Relaxed structures: Fm-3m NaBr(100) on R-3 Ba2BiSbO6(01-12)

2 cells of NaBr(100) on 1 of Ba2BiSbO6(01-12), with [010] along [01-1-1]; the film is strained by +3.0% and +2.1% in the plane and −0.8% along its normal. The learned potential PET-MAD placed the film on the substrate, for up to three pairs of terminations. DFT then relaxed up to 6 Å on each side of the interface, with the rest of the substrate held and the rest of the film rigid, and the same atoms of each slab alone.

The interface (10 Ba, 5 Bi, 14 Br, 14 Na, 30 O and 5 Sb atoms), relaxed in r2SCAN+rVV10:
78
Lattice="6.0145 0 0 0 6.0659 0 0 0 56" pbc="T T F"
O 3.022 2.835 7.391
Ba 5.654 2.922 7.572
O 1.27 4.339 9.205
Sb 2.796 3.008 9.284
O 4.297 4.401 9.345
Bi 5.813 6.025 9.298
O 1.352 1.627 9.541
O 4.296 1.657 9.648
O 2.744 3.295 11.272
Ba 2.797 6.058 11.311
Ba 5.823 3.034 11.41
O 5.887 5.795 11.44
O 4.312 1.25 13.304
O 1.102 1.538 13.275
Sb 5.859 0 13.493
Bi 2.852 3.033 13.493
O 4.602 4.528 13.71
O 1.392 4.816 13.681
O 5.863 0.288 15.47
Ba 2.887 0 15.621
Ba 5.876 3.033 15.635
O 2.9 2.745 15.786
O 4.161 4.571 17.546
O 1.357 4.283 17.575
Bi 5.911 0 17.763
Sb 2.904 3.033 17.763
O 1.647 1.495 17.98
O 4.451 1.783 17.951
O 2.907 3.321 19.741
Ba 2.92 0 19.905
Ba 5.946 3.033 19.892
O 5.959 5.778 20.057
O 4.415 1.25 21.846
O 1.205 1.538 21.817
Sb 5.963 0 22.034
Bi 2.955 3.033 22.034
O 1.496 4.816 22.222
O 4.706 4.528 22.251
O 6.004 0.24 24.104
Ba 6.011 3.041 24.105
Ba 2.976 0.013 24.223
O 2.883 2.809 24.24
O 4.431 4.436 25.882
O 1.496 4.419 26.005
O 4.481 1.7 26.132
Bi 5.962 0.05 26.235
Sb 2.973 3.059 26.23
O 1.482 1.688 26.292
Ba 5.914 3.141 27.907
O 3.158 3.212 28.136
Na 3.151 3.211 30.388
Br 3.391 0.175 30.843
Br 0.264 3.202 31.09
Na 0.39 0.165 31.247
Na 3.363 0.177 33.866
Br 3.325 3.209 33.879
Br 0.35 0.175 34.008
Na 0.32 3.208 34.013
Na 0.338 0.176 36.876
Br 3.345 0.176 36.876
Br 0.338 3.209 36.876
Na 3.345 3.209 36.876
Br 0.338 0.176 39.798
Na 3.345 0.176 39.798
Na 0.338 3.209 39.798
Br 3.345 3.209 39.798
Na 0.338 0.176 42.719
Br 3.345 0.176 42.719
Br 0.338 3.209 42.719
Na 3.345 3.209 42.719
Br 0.339 0.174 45.629
Br 3.346 3.207 45.629
Na 3.358 0.182 45.664
Na 0.351 3.215 45.664
Na 0.343 0.176 48.503
Na 3.35 3.209 48.503
Br 3.349 0.173 48.623
Br 0.341 3.206 48.623

The strained slab of Fm-3m NaBr(100) alone (14 Br and 14 Na atoms), relaxed in r2SCAN+rVV10:
28
Lattice="6.0145 0 0 0 6.0659 0 0 0 30.72" pbc="T T F"
Br 3.364 0.181 6.537
Br 0.356 3.214 6.539
Na 0.358 0.184 6.657
Na 3.365 3.225 6.661
Br 0.356 0.175 9.526
Na 3.365 0.173 9.485
Na 0.356 3.206 9.485
Br 3.363 3.208 9.527
Na 0.35 0.18 12.436
Br 3.357 0.18 12.436
Br 0.35 3.213 12.436
Na 3.357 3.213 12.436
Br 0.35 0.18 15.358
Na 3.357 0.18 15.358
Na 0.35 3.213 15.358
Br 3.357 3.213 15.358
Na 0.35 0.18 18.28
Br 3.357 0.18 18.28
Br 0.35 3.213 18.28
Na 3.357 3.213 18.28
Br 0.351 0.178 21.189
Na 3.37 0.186 21.224
Na 0.363 3.219 21.224
Br 3.358 3.211 21.189
Na 0.355 0.18 24.063
Na 3.362 3.213 24.063
Br 3.361 0.177 24.183
Br 0.353 3.209 24.183

The interface (10 Ba, 5 Bi, 14 Br, 14 Na, 30 O and 5 Sb atoms), relaxed in r2SCAN+rVV10:
78
Lattice="6.0145 0 0 0 6.0659 0 0 0 56" pbc="T T F"
O 2.839 2.668 7.468
Ba 2.831 0.134 7.643
Sb 2.83 3.022 9.349
O 1.449 4.496 9.325
O 4.176 4.534 9.328
Bi 5.836 6.042 9.369
O 1.477 1.519 9.676
O 4.206 1.537 9.676
O 2.843 3.269 11.344
Ba 5.83 3.008 11.359
O 5.852 5.77 11.509
Ba 2.814 6.026 11.49
O 1.102 1.538 13.346
O 4.312 1.25 13.375
Sb 5.859 0 13.563
Bi 2.852 3.033 13.563
O 4.602 4.528 13.78
O 1.392 4.816 13.751
O 5.863 0.288 15.54
Ba 2.887 0 15.692
Ba 5.876 3.033 15.705
O 2.9 2.745 15.856
O 1.357 4.283 17.645
O 4.161 4.571 17.616
Bi 5.911 0 17.834
Sb 2.904 3.033 17.834
O 4.451 1.783 18.022
O 1.647 1.495 18.051
O 2.907 3.321 19.811
Ba 2.92 0 19.976
Ba 5.946 3.033 19.962
O 5.959 5.778 20.127
O 4.415 1.25 21.916
O 1.205 1.538 21.887
Sb 5.963 0 22.104
Bi 2.955 3.033 22.104
O 4.706 4.528 22.322
O 1.496 4.816 22.292
Ba 2.992 0.045 24.162
O 5.966 0.272 24.172
O 2.955 2.828 24.309
Ba 5.988 3.061 24.311
O 1.595 4.546 25.976
O 4.332 4.553 25.982
Bi 5.989 0.023 26.297
O 1.62 1.563 26.315
O 4.354 1.602 26.32
Sb 2.971 3.068 26.3
Ba 2.994 6.021 27.974
O 2.944 3.4 28.193
Na 2.79 3.475 30.432
Br 5.798 3.965 30.738
Br 2.78 0.674 31.087
Na 5.806 0.932 31.153
Br 2.778 3.807 33.803
Na 5.785 3.893 33.777
Br 5.784 0.846 33.928
Na 2.778 0.78 33.96
Br 2.775 0.815 36.803
Na 5.783 0.815 36.803
Na 2.775 3.848 36.803
Br 5.783 3.848 36.803
Na 2.775 0.815 39.724
Br 5.783 0.815 39.724
Br 2.775 3.848 39.724
Na 5.783 3.848 39.724
Br 2.775 0.815 42.646
Na 5.783 0.815 42.646
Na 2.775 3.848 42.646
Br 5.783 3.848 42.646
Na 2.788 0.821 45.591
Br 5.784 0.813 45.555
Br 2.776 3.846 45.555
Na 5.795 3.854 45.591
Na 5.787 0.815 48.43
Na 2.78 3.848 48.43
Br 2.779 0.811 48.55
Br 5.786 3.845 48.55
